Relaxed structures from a DFT study of F on C's site next to interstitial O in SiC (P63mc); 4H polytype, on the C site with 4 Si at 1.89 Å

They can include metastable forms, forms that only their symmetry keeps from distorting, and reference structures, such as a clean host or a free molecule. Many lattices were held, and may come from another functional. Learned potentials proposed many of the starting structures, and made any amorphous part.

A supercell with the defect (79 C, 1 F, 1 O and 80 Si atoms, charge +1), relaxed in r2SCAN:
161
Lattice="-6.1558 10.6622 0 7.6948 -2.6655 -10.0772 -12.3116 -5.3311 0" pbc="T T T"
Si -3.065 -5.326 -10.059
Si -1.534 -2.667 -10.076
Si -0.001 5.332 -10.075
Si 1.532 7.982 -10.062
F -6.855 2.194 -8.897
C -6.179 -5.318 -8.189
C -3.126 -5.268 -8.181
C -4.621 -2.67 -8.194
C -1.54 -2.67 -8.187
C 1.517 -2.685 -8.191
C 4.579 -2.662 -8.191
C -7.7 -2.647 -8.19
C -6.109 -0.07 -8.194
C -3.057 -0.009 -8.186
C 0.01 0.006 -8.189
C 3.068 0.002 -8.192
C -9.198 0.09 -8.185
C -10.864 2.676 -8.182
C -4.517 2.658 -8.19
C -1.501 2.668 -8.191
C 1.559 2.689 -8.19
C -6.209 5.249 -8.185
C -3.09 5.325 -8.188
C -0.004 5.337 -8.187
O -8.301 3.01 -7.658
Si -4.651 -6.201 -7.552
Si -0.02 -3.58 -7.559
Si -6.166 -3.544 -7.559
Si -3.098 -3.523 -7.552
Si -4.581 -0.929 -7.552
Si -1.52 -0.892 -7.556
Si 1.534 -0.895 -7.561
Si 4.6 -0.885 -7.561
Si -5.897 1.632 -7.553
Si -3.003 1.767 -7.551
Si 0.027 1.785 -7.556
Si 3.08 1.782 -7.561
Si -1.539 4.441 -7.556
Si 1.548 4.467 -7.556
Si -3.099 7.102 -7.561
Si -0.058 7.112 -7.557
Si -7.69 -0.871 -7.549
Si -4.621 4.427 -7.543
Si -9.405 1.822 -7.438
Si -7.814 4.558 -7.439
C -7.697 -6.22 -5.666
C -9.234 -3.552 -5.667
C -6.158 -3.548 -5.667
C -3.088 -3.539 -5.656
C -10.775 -0.892 -5.661
C -7.704 -0.877 -5.663
C -4.616 -0.883 -5.66
C -1.535 -0.887 -5.66
C 1.538 -0.889 -5.666
C -12.327 1.774 -5.664
C -6.17 1.789 -5.718
C -3.071 1.776 -5.66
C 0.003 1.777 -5.662
C -10.771 4.442 -5.658
C -4.625 4.446 -5.656
C -1.543 4.441 -5.662
C -6.165 7.106 -5.669
C -3.088 7.106 -5.669
C -9.287 1.751 -5.589
C -7.698 4.498 -5.59
Si -6.153 -5.33 -5.053
Si -7.696 -2.656 -5.054
Si 3.077 0.001 -5.051
Si -7.723 2.682 -5.056
Si -4.628 7.993 -5.057
Si -1.545 7.992 -5.053
Si -4.623 -2.658 -5.032
Si -1.542 -2.663 -5.036
Si -9.248 -0.014 -5.006
Si -6.163 -0.004 -5.043
Si -3.072 0 -5.032
Si 0.003 0.001 -5.04
Si -10.803 2.669 -5.007
Si -4.61 2.676 -5.042
Si -1.533 2.667 -5.034
Si 1.54 2.662 -5.04
Si -6.149 5.349 -5.006
Si -3.079 5.332 -5.039
Si -0.004 5.329 -5.039
Si -9.25 5.355 -5.005
C -9.224 -5.337 -3.151
C -7.692 -2.649 -3.175
C -12.306 -0.009 -3.152
C -6.156 0.008 -3.157
C -13.841 2.651 -3.171
C -7.692 2.664 -3.163
C -4.621 2.662 -3.158
C -12.295 5.328 -3.17
C -3.078 5.329 -3.152
C -4.631 7.986 -3.176
C -10.769 -2.671 -3.145
C -4.619 -2.661 -3.146
C -9.234 -0.01 -3.13
C -3.076 0 -3.147
C 0.003 0 -3.145
C -10.781 2.667 -3.131
C -1.537 2.664 -3.148
C -9.236 5.337 -3.131
C -6.147 5.335 -3.13
C -7.695 7.997 -3.148
Si -7.656 -4.419 -2.588
Si -15.391 3.509 -2.588
Si -10.774 -4.444 -2.531
Si -12.31 -1.783 -2.517
Si -9.231 -1.782 -2.514
Si -6.156 -1.772 -2.522
Si -3.077 -1.776 -2.516
Si -13.845 0.875 -2.53
Si -10.773 0.884 -2.512
Si -7.695 0.89 -2.518
Si -4.615 0.889 -2.521
Si -1.538 0.889 -2.515
Si -12.313 3.554 -2.523
Si -9.232 3.554 -2.518
Si -6.156 3.554 -2.519
Si -3.078 3.552 -2.522
Si -10.766 6.225 -2.517
Si -7.69 6.223 -2.511
Si -4.612 6.22 -2.513
Si -6.156 8.882 -2.523
C -15.38 3.492 -0.716
C -13.79 6.244 -0.718
C -10.737 -4.466 -0.585
C -12.303 -1.795 -0.623
C -9.23 -1.783 -0.62
C -6.162 -1.781 -0.621
C -13.839 0.865 -0.637
C -10.769 0.882 -0.62
C -7.692 0.89 -0.624
C -4.619 0.888 -0.627
C -1.531 0.888 -0.622
C -12.305 3.551 -0.625
C -9.225 3.553 -0.624
C -6.153 3.557 -0.625
C -3.08 3.553 -0.627
C -10.75 6.223 -0.627
C -7.684 6.224 -0.621
C -4.608 6.232 -0.615
C -9.233 8.886 -0.621
C -6.154 8.885 -0.626
Si -15.304 5.282 -0.349
Si -7.704 -2.676 -0.009
Si -12.303 -0.015 -0.003
Si -6.159 -0.003 -0.002
Si -3.082 0.001 -0.001
Si -13.828 2.628 -0.028
Si -16.927 2.682 -0.009
Si -10.76 2.659 0.001
Si -7.688 2.666 0
Si -4.619 2.665 -0.002
Si -1.542 2.665 0
Si -12.267 5.331 -0.024
Si -9.215 5.33 -0.003
Si -6.146 5.337 -0.002
Si -3.076 5.331 -0.002
Si -10.773 7.997 0.001
